Relaxed surfaces of Bi3SbSe6 (P21/m)

Miller indices refer to the conventional cell with roughly a = 12.0 Å, b = 4.1 Å, c = 11.5 Å, beta = 90.3°. A slab's termination, or an adsorbate's site, needn't be the most stable one. Unless it was free, the lattice is the bulk crystal's, which may come from another functional.

A (100) slab (6 Bi, 2 Sb and 12 Se atoms), relaxed in r2SCAN+rVV10 with the first 6 atoms held:
20
Lattice="4.0931 0 0 0 11.5636 0 0 0 25.506" pbc="T T F"
Se 3.07 0.784 11.202
Sb 3.07 5.365 11.5
Se 1.023 3.643 12.219
Se 3.07 9.455 13.095
Bi 1.023 11.301 13.847
Se 1.023 6.553 14.149
Se 3.07 8.117 7.137
Sb 1.023 6.502 7.97
Se 1.023 11.125 8.061
Se 3.07 4.365 9.089
Bi 3.07 9.866 9.434
Bi 1.023 2.135 9.857
Se 1.023 7.41 10.366
Se 3.07 1.793 14.992
Bi 3.07 7.931 15.446
Bi 1.023 4.178 16.104
Se 1.023 10.173 16.328
Bi 3.07 0.738 17.441
Se 3.07 5.493 17.411
Se 1.023 2.423 18.377

A (20-1) slab (12 Bi, 4 Sb and 24 Se atoms), relaxed in r2SCAN+rVV10:
40
Lattice="4.0931 0 0 0 26.1242 0 0 0 24.7944" pbc="T T F"
Se 1.023 18.854 7.54
Bi 3.07 6.354 8.013
Se 1.023 8.157 8.054
Bi 3.07 1.503 8.315
Se 1.023 3.794 8.251
Se 1.023 25.654 8.389
Se 3.07 14.533 8.595
Se 1.023 11.423 9.077
Sb 1.023 20.8 9.145
Bi 3.07 17.374 9.246
Bi 1.023 13.883 10.418
Sb 3.07 10.284 10.547
Se 3.07 6.098 10.708
Se 3.07 19.97 10.716
Se 3.07 23.5 10.738
Bi 1.023 4.077 10.949
Se 3.07 1.765 10.975
Se 1.023 16.912 11.139
Bi 1.023 25.302 11.18
Se 3.07 12.288 12.216
Se 1.023 9.093 12.579
Bi 3.07 22.203 13.614
Se 3.07 4.469 13.656
Bi 3.07 17.303 13.845
Se 1.023 19.615 13.82
Se 1.023 1.411 14.079
Se 1.023 15.283 14.086
Se 1.023 24.005 14.057
Sb 1.023 11.097 14.248
Bi 3.07 7.497 14.376
Bi 1.023 4.007 15.548
Sb 3.07 0.581 15.649
Se 3.07 9.958 15.717
Se 1.023 6.848 16.199
Se 3.07 21.851 16.405
Se 3.07 17.587 16.543
Bi 1.023 19.878 16.479
Se 3.07 13.223 16.74
Bi 1.023 15.027 16.781
Se 3.07 2.527 17.254

A (301) slab (18 Bi, 6 Sb and 36 Se atoms), relaxed in r2SCAN+rVV10 with the first 32 atoms held:
60
Lattice="4.0931 0 0 0 36.5706 0 0 0 28.3873" pbc="T T F"
Se 1.023 28.534 11.52
Bi 3.07 30.955 11.59
Bi 1.023 12.62 11.872
Sb 3.07 26.245 11.928
Se 1.023 24.383 12.047
Bi 3.07 8.861 12.305
Bi 1.023 20.16 12.312
Se 3.07 4.638 12.571
Sb 1.023 2.776 12.689
Bi 3.07 16.401 12.746
Bi 1.023 34.637 13.028
Se 3.07 0.487 13.098
Se 1.023 10.36 13.618
Se 3.07 13.448 13.568
Se 3.07 32.944 13.922
Se 3.07 21.648 14.086
Se 1.023 18.305 14.301
Se 1.023 7.009 14.465
Se 1.023 26.505 14.819
Se 3.07 29.592 14.769
Se 1.023 2.895 15.289
Bi 3.07 5.316 15.359
Bi 1.023 23.552 15.642
Sb 3.07 0.606 15.698
Se 1.023 35.315 15.816
Bi 3.07 19.793 16.075
Bi 1.023 31.092 16.082
Se 3.07 15.569 16.341
Sb 1.023 13.708 16.459
Bi 3.07 27.333 16.515
Bi 1.023 8.998 16.798
Se 3.07 11.419 16.868
Se 3.07 7.191 7.394
Bi 1.023 8.737 8.6
Se 3.07 30.28 8.805
Sb 1.023 28.45 8.948
Se 1.023 3.376 9.217
Bi 1.023 23.657 9.418
Se 3.07 26.153 9.351
Bi 3.07 5.179 9.546
Se 3.07 21.884 9.8
Se 3.07 10.572 10.208
Se 1.023 32.684 10.725
Se 1.023 7.222 10.798
Se 1.023 15.519 11.048
Se 3.07 18.642 11.046
Se 1.023 21.311 17.341
Se 3.07 24.433 17.339
Se 3.07 32.73 17.59
Se 3.07 7.269 17.662
Se 1.023 29.38 18.18
Se 1.023 18.069 18.587
Bi 1.023 34.774 18.841
Se 1.023 13.799 19.037
Bi 3.07 16.296 18.969
Se 3.07 0.006 19.17
Sb 3.07 11.502 19.439
Se 1.023 9.672 19.582
Bi 3.07 31.215 19.788
Se 1.023 32.762 20.993

A (201) slab (12 Bi, 4 Sb and 24 Se atoms), relaxed in r2SCAN+rVV10 with the first 20 atoms held:
40
Lattice="4.0931 0 0 0 25.9143 0 0 0 24.8268" pbc="T T F"
Se 1.023 24.062 10.445
Bi 3.07 4.25 10.461
Bi 1.023 8.033 10.579
Se 3.07 1.209 10.845
Se 1.023 20.623 10.796
Se 1.023 12.25 10.93
Se 1.023 16.433 11.013
Sb 3.07 14.109 11.084
Bi 3.07 18.818 11.434
Se 1.023 5.908 12.277
Se 3.07 9.246 12.55
Bi 1.023 22.251 13.393
Sb 1.023 1.046 13.743
Se 3.07 24.636 13.814
Se 3.07 2.905 13.897
Se 1.023 13.945 13.982
Se 3.07 20.446 14.031
Bi 3.07 7.122 14.248
Bi 1.023 10.904 14.366
Se 3.07 17.007 14.382
Se 3.07 25.208 7.229
Bi 1.023 11.899 8.227
Se 3.07 10.087 8.346
Se 3.07 14.384 8.509
Sb 1.023 16.704 8.452
Se 1.023 3.697 8.609
Se 3.07 18.54 8.567
Bi 3.07 23.155 8.831
Bi 1.023 0.799 8.976
Se 3.07 6.724 9.103
Se 1.023 8.431 15.723
Bi 3.07 14.356 15.851
Bi 1.023 17.914 15.996
Se 3.07 11.457 16.218
Se 1.023 0.77 16.318
Se 1.023 22.529 16.26
Sb 3.07 24.365 16.375
Se 1.023 5.068 16.481
Bi 3.07 3.256 16.599
Se 1.023 15.861 17.598
